Relaxed surfaces of Sr6FeC2N7 (P21212)

Miller indices refer to the conventional cell with roughly a = 9.9 Å, b = 14.7 Å, c = 3.9 Å. A slab's termination, or an adsorbate's site, needn't be the most stable one. Unless it was free, the lattice is the bulk crystal's, which may come from another functional.

A (010) slab (8 C, 4 Fe, 28 N and 24 Sr atoms), relaxed in r2SCAN:
64
Lattice="3.851 0 0 -0.0128 19.8195 0 0 0 30.0744" pbc="T T F"
N 1.743 5.869 8.307
N 1.737 15.779 8.307
C 1.726 7.096 8.431
C 1.719 17.006 8.431
N 1.712 8.289 8.727
N 1.706 18.199 8.727
Sr 3.666 4.249 8.984
Sr 3.66 14.159 8.983
Sr 1.68 0.647 9.833
Sr 1.673 10.557 9.833
N 1.708 3.249 10.511
Sr 3.637 7.502 10.479
N 1.702 13.159 10.511
Sr 3.631 17.412 10.479
N 3.596 0.008 11.377
Fe 1.765 4.92 11.387
N 3.59 9.918 11.377
Fe 1.758 14.83 11.387
Sr 3.576 2.428 12.196
N 1.799 6.58 12.199
Sr 3.57 12.338 12.196
N 1.793 16.49 12.199
Sr 1.67 9.174 13.019
Sr 1.664 19.083 13.019
Sr 3.833 5.912 13.805
Sr 3.827 15.822 13.805
N 1.74 1.708 14.163
N 1.733 11.618 14.163
C 1.17 2.712 14.598
C 1.164 12.622 14.598
N 3.337 8.583 15.043
N 3.331 18.493 15.043
N 0.493 3.628 15.068
N 0.486 13.538 15.068
C 2.659 7.668 15.515
C 2.653 17.578 15.515
N 2.089 6.665 15.951
N 2.083 16.575 15.951
Sr 3.847 0.958 16.31
Sr 3.841 10.868 16.31
Sr 2.154 4.22 17.097
Sr 2.147 14.129 17.097
N 2.029 1.627 17.915
Sr 0.252 7.385 17.919
N 2.022 11.536 17.915
Sr 0.245 17.294 17.919
N 0.234 4.964 18.737
Fe 2.06 9.877 18.727
N 0.227 14.874 18.737
Fe 2.054 19.786 18.727
Sr 0.189 2.549 19.636
N 2.12 8.206 19.603
Sr 0.182 12.458 19.636
N 2.113 18.115 19.603
Sr 2.15 5.603 20.282
Sr 2.144 15.513 20.282
Sr 0.161 9.205 21.131
Sr 0.155 19.115 21.131
N 2.112 3.336 21.388
N 2.105 13.245 21.388
C 2.103 2.142 21.684
C 2.097 12.052 21.684
N 2.092 0.916 21.807
N 2.086 10.826 21.808

A (110) slab (16 C, 8 Fe, 56 N and 48 Sr atoms), relaxed in r2SCAN with the first 58 atoms held:
128
Lattice="3.851 0 0 -0.0128 35.4938 0 0 0 31.454" pbc="T T F"
Sr 1.723 11.84 12.511
Sr 3.65 14.835 12.461
Sr 1.716 29.587 12.511
Sr 3.643 32.582 12.461
N 0.56 0.099 13.022
N 0.554 17.846 13.022
C 1.245 16.978 13.554
C 1.238 34.725 13.554
Sr 2.144 2.181 13.678
Sr 2.138 19.928 13.678
N 1.819 9.49 13.826
N 1.813 27.237 13.826
N 0.247 3.913 13.994
N 3.62 12.785 13.996
N 0.24 21.66 13.994
N 3.614 30.532 13.996
N 1.824 16.08 14.171
N 1.817 33.827 14.171
Sr 2.144 5.649 14.311
Sr 2.138 23.396 14.311
C 1.237 8.591 14.439
C 1.231 26.338 14.439
N 0.544 7.721 14.967
N 0.538 25.468 14.967
Sr 3.648 10.737 15.533
Sr 1.723 13.732 15.485
Sr 3.642 28.484 15.533
Sr 1.716 31.478 15.485
Sr 3.804 17.407 15.921
Sr 3.797 35.154 15.921
N 2.023 1.403 16.271
N 2.017 19.15 16.271
Sr 0.217 3.262 16.471
Sr 0.211 21.009 16.471
N 2.043 5.315 16.98
N 2.037 23.062 16.98
N 1.85 11.624 17.178
N 3.323 15.12 17.158
N 1.843 29.371 17.178
N 3.316 32.867 17.158
Sr 0.063 7.436 17.552
Sr 0.057 25.183 17.552
C 2.622 5.081 18.045
C 2.616 22.828 18.045
Fe 2.008 1.151 18.108
Fe 1.865 10.023 18.11
Fe 2.002 18.898 18.108
Fe 1.859 27.77 18.11
C 2.63 14.958 18.162
C 2.623 32.705 18.162
Sr 0.065 12.604 18.664
Sr 0.059 30.351 18.664
N 3.313 4.915 19.05
N 1.85 8.417 19.034
N 3.307 22.662 19.05
N 1.844 26.164 19.034
N 2.048 14.728 19.226
N 2.042 32.475 19.226
Sr 3.828 5.208 7.902
Sr 3.822 22.955 7.902
N 1.951 6.961 8.136
N 1.945 24.708 8.136
Sr 0.081 8.68 8.228
Sr 0.075 26.427 8.228
N 1.835 10.714 8.625
N 1.829 28.461 8.626
N 1.827 3.567 8.758
N 1.822 21.314 8.757
Sr 3.825 12.77 9.205
Sr 3.819 30.517 9.205
C 2.404 10.489 9.7
C 2.398 28.236 9.7
C 2.048 2.97 9.806
C 2.042 20.717 9.805
Fe 1.943 15.108 9.888
Fe 1.937 32.855 9.888
Fe 1.95 6.725 9.97
Fe 1.944 24.472 9.97
Sr 0.337 0.317 10.489
Sr 0.331 18.064 10.489
N 2.286 16.573 10.599
N 2.28 34.32 10.598
N 3.101 10.322 10.702
N 3.095 28.069 10.703
N 1.841 13.621 10.759
N 1.835 31.368 10.759
N 2.248 2.421 10.904
N 2.242 20.169 10.904
Sr 0.168 4.532 11.546
Sr 0.162 22.279 11.546
N 2.01 6.385 11.78
N 2.004 24.132 11.78
Sr 3.764 8.18 12.091
Sr 3.758 25.927 12.091
Sr 0.267 16.757 19.695
Sr 0.261 34.504 19.695
N 2.051 0.912 19.934
N 2.045 18.659 19.934
Sr 0.027 2.56 20.257
Sr 0.021 20.307 20.257
Sr 1.645 6.311 20.695
Sr 3.554 9.405 20.681
Sr 1.638 24.058 20.696
Sr 3.548 27.152 20.681
N 0.527 12.391 21.259
N 0.52 30.138 21.259
C 1.104 11.456 21.812
C 1.097 29.203 21.812
Sr 2.241 14.422 21.886
Sr 2.235 32.169 21.886
N 0.321 16.122 22.017
N 0.315 33.869 22.017
N 1.649 4.087 22.215
N 1.642 21.834 22.215
N 3.535 7.23 22.344
N 1.62 10.446 22.295
N 3.528 24.977 22.344
N 1.614 28.193 22.295
Sr 2.227 0.018 22.545
Sr 2.22 17.765 22.545
C 1.139 3.033 22.661
C 1.132 20.78 22.661
N 0.51 2.055 23.014
N 0.503 19.802 23.014
Sr 1.609 8.341 23.609
Sr 1.602 26.088 23.609
Sr 3.499 5.142 23.664
Sr 3.492 22.889 23.665

A (100) slab (8 C, 4 Fe, 28 N and 24 Sr atoms), relaxed in r2SCAN:
64
Lattice="3.851 0 0 0 14.7224 0 0 0 36.7881" pbc="T T F"
N 2.505 2.466 8.01
Sr 0.6 0.844 8.393
C 2.994 3.195 8.863
N 2.325 13.906 9.406
N 3.53 3.881 9.749
Sr 0.317 12.443 9.997
Sr 1.637 5.682 10.284
Fe 2.166 0.059 11.028
N 3.605 7.239 11.181
Sr 1.732 8.779 11.672
Sr 3.845 2.527 11.954
N 3.041 11.129 11.964
N 2.079 0.851 12.685
N 1.817 4.508 12.726
C 2.502 11.526 12.999
Sr 3.61 6.457 13.473
Sr 0.24 13.928 13.52
C 1.238 4.118 13.743
N 2.042 11.9 14.084
N 1.818 8.21 14.28
N 0.544 3.699 14.67
Sr 3.84 9.833 14.875
Sr 2.188 1.645 15.238
N 0.277 0.004 15.923
Fe 1.821 7.389 15.941
Sr 2.171 13.112 16.602
Sr 0.027 4.923 16.94
N 0.534 11.045 17.17
N 1.815 6.555 17.601
N 2.077 2.833 17.677
C 1.214 10.603 18.095
Sr 0.241 0.852 18.341
Sr 3.619 8.213 18.447
C 2.646 3.241 18.693
N 1.784 10.194 19.112
N 2.045 13.916 19.188
N 3.327 3.684 19.618
Sr 3.833 12.284 19.848
Sr 1.689 5.751 20.186
Fe 2.04 0.028 20.847
N 3.583 7.365 20.865
Sr 1.673 9.007 21.55
Sr 0.02 2.472 21.913
N 3.317 11.06 22.118
N 2.042 0.848 22.508
N 1.819 4.539 22.704
C 2.622 11.479 23.045
Sr 3.62 6.567 23.268
Sr 0.251 13.818 23.315
C 1.358 4.165 23.789
N 1.782 8.212 24.103
N 2.044 11.869 24.062
N 0.819 3.768 24.824
Sr 0.016 9.888 24.834
Sr 2.129 1.418 25.116
N 0.256 14.6 25.607
Fe 1.695 7.42 25.76
Sr 2.223 13.043 26.504
Sr 3.543 5.081 26.791
N 0.331 11.242 27.039
N 1.535 6.545 27.382
C 0.867 10.556 27.925
Sr 3.261 8.205 28.395
N 1.355 9.827 28.778

A (011) slab (24 C, 12 Fe, 84 N and 72 Sr atoms), relaxed in r2SCAN with the first 86 atoms held:
192
Lattice="15.2178 0 0 -0.0032 19.8195 0 0 0 29.4964" pbc="T T F"
C 1.489 7.666 12.086
C 1.487 17.576 12.086
Sr 12.401 2.54 12.46
Sr 12.399 12.449 12.46
N 6.467 3.294 12.593
C 8.957 7.207 12.623
N 6.466 13.204 12.593
C 8.956 17.117 12.623
Sr 7.276 0.713 12.674
N 13.207 4.958 12.698
Sr 7.274 10.622 12.674
N 13.205 14.868 12.698
Sr 14.03 7.377 12.881
N 1.723 8.593 12.861
Sr 14.029 17.286 12.881
N 1.721 18.503 12.861
Sr 0.441 0.985 13.036
Sr 0.439 10.895 13.036
N 8.423 8.222 13.081
N 8.422 18.131 13.081
N 10.014 3.261 13.726
N 10.013 13.17 13.726
Sr 2.785 5.943 13.762
Sr 2.783 15.853 13.762
Sr 4.411 2.425 13.914
N 1.496 3.64 13.923
Sr 4.41 12.335 13.914
N 1.494 13.549 13.923
N 5.231 0.007 14.102
Sr 11.166 5.664 14.125
N 5.23 9.917 14.102
Sr 11.165 15.574 14.125
C 9.477 2.25 14.187
N 11.973 8.25 14.209
C 9.475 12.16 14.187
N 11.972 18.16 14.209
Sr 6.038 7.499 14.345
Sr 6.037 17.408 14.345
Fe 12.769 0.004 14.4
Fe 12.767 9.914 14.4
N 13.546 1.672 14.619
N 13.545 11.581 14.619
N 8.889 1.327 14.75
C 1.733 2.717 14.702
N 8.887 11.236 14.75
C 1.731 12.627 14.702
Sr 14.291 4.253 14.943
Sr 14.289 14.163 14.943
Sr 7.533 3.981 15.007
Sr 7.532 13.891 15.007
N 0.273 6.654 15.151
N 0.272 16.564 15.151
N 1.976 1.706 15.368
N 1.975 11.616 15.368
Sr 9.933 8.933 15.522
Sr 9.931 18.843 15.522
Sr 3.175 9.213 15.584
Sr 3.173 19.123 15.584
N 8.567 6.283 15.788
C 0.514 7.669 15.812
N 8.565 16.193 15.788
C 0.512 17.578 15.812
N 3.921 6.627 15.906
N 3.919 16.537 15.906
Fe 4.707 4.963 16.128
Fe 4.706 14.873 16.128
Sr 11.426 2.542 16.185
Sr 11.425 12.452 16.185
N 5.493 3.296 16.318
C 7.983 7.21 16.348
N 5.491 13.206 16.318
C 7.981 17.119 16.348
Sr 6.301 0.715 16.4
N 12.232 4.961 16.423
Sr 6.3 10.625 16.4
N 12.231 14.87 16.423
Sr 13.056 7.379 16.607
N 0.748 8.595 16.587
Sr 13.054 17.289 16.607
N 0.747 18.505 16.587
Sr 14.684 0.987 16.761
N 7.449 8.224 16.807
Sr 14.682 10.897 16.761
N 7.447 18.134 16.807
Sr 1.81 5.946 17.488
Sr 1.809 15.855 17.488
N 2.135 7.131 8.273
N 2.134 17.041 8.273
Sr 13.094 2.697 8.834
C 2.578 8.126 8.836
Sr 13.092 12.606 8.834
C 2.577 18.035 8.836
Sr 14.85 7.022 9
Sr 14.848 16.932 9
N 13.898 4.827 9.319
N 13.897 14.736 9.319
Sr 1.434 1.084 9.489
N 3.043 9.074 9.489
Sr 1.433 10.994 9.489
N 3.041 18.984 9.489
Sr 3.491 5.808 10.105
Sr 3.49 15.718 10.105
N 10.85 3.103 10.19
N 10.848 13.013 10.19
N 2.518 3.493 10.35
N 2.516 13.402 10.35
Sr 12.023 5.688 10.526
Fe 13.783 9.833 10.47
Sr 12.021 15.597 10.526
Fe 13.781 19.743 10.47
C 10.218 2.114 10.598
N 13.051 8.174 10.643
C 10.216 12.024 10.598
N 13.049 18.084 10.643
N 14.504 1.611 10.787
N 14.502 11.521 10.787
N 9.547 1.229 11.122
C 2.762 2.588 11.147
N 9.545 11.139 11.122
C 2.76 12.498 11.147
Sr 0.034 4.221 11.221
Sr 0.033 14.13 11.221
N 1.237 6.656 11.427
N 1.235 16.566 11.427
Sr 8.515 4.051 11.473
Sr 8.513 13.961 11.473
N 2.861 1.563 11.824
Sr 10.957 8.95 11.839
N 2.859 11.473 11.824
Sr 10.955 18.86 11.839
Sr 4.035 9.096 11.875
Sr 4.033 19.005 11.875
N 9.619 6.314 12.075
N 9.617 16.224 12.075
N 4.684 6.521 12.219
N 4.682 16.431 12.219
Fe 5.656 4.95 12.339
Fe 5.654 14.86 12.339
N 9.036 3.351 17.494
N 9.035 13.261 17.494
Sr 3.429 2.415 17.61
Sr 3.428 12.325 17.61
N 4.285 0.011 17.747
N 0.357 3.715 17.722
N 4.284 9.921 17.747
N 0.355 13.625 17.722
Sr 10.086 5.785 17.817
N 10.886 8.267 17.802
Sr 10.084 15.695 17.817
N 10.884 18.177 17.802
C 8.512 2.377 18.028
C 8.51 12.287 18.028
N 12.662 1.571 18.073
Sr 5.081 7.519 18.058
Fe 11.838 9.853 18.118
N 12.661 11.481 18.073
Sr 5.079 17.429 18.058
Fe 11.836 19.763 18.118
C 0.76 2.806 18.468
C 0.758 12.716 18.468
N 7.854 1.48 18.576
N 7.852 11.39 18.576
Sr 13.21 3.764 18.671
Sr 6.465 4.07 18.703
Sr 13.208 13.674 18.671
Sr 6.463 13.98 18.703
Sr 8.922 9.071 19.047
Sr 8.92 18.981 19.047
N 1.151 1.84 19.11
N 1.15 11.75 19.11
Sr 2.203 9.213 19.231
Sr 2.201 19.122 19.231
N 7.915 6.29 19.443
N 7.913 16.2 19.443
N 3.121 6.705 19.513
N 3.119 16.615 19.513
N 4.386 3.264 19.847
N 4.384 13.174 19.847
Fe 3.691 4.983 19.883
Fe 3.689 14.893 19.883
Sr 5.446 0.753 19.978
C 7.224 7.161 19.97
Sr 5.444 10.663 19.978
C 7.222 17.071 19.97
N 6.574 8.139 20.373
N 6.572 18.049 20.373
N 3.48 0.002 21.129
N 3.478 9.911 21.129
Sr 2.671 2.237 21.317
Sr 2.669 12.147 21.317
Sr 4.145 7.683 21.615
Sr 4.144 17.593 21.614
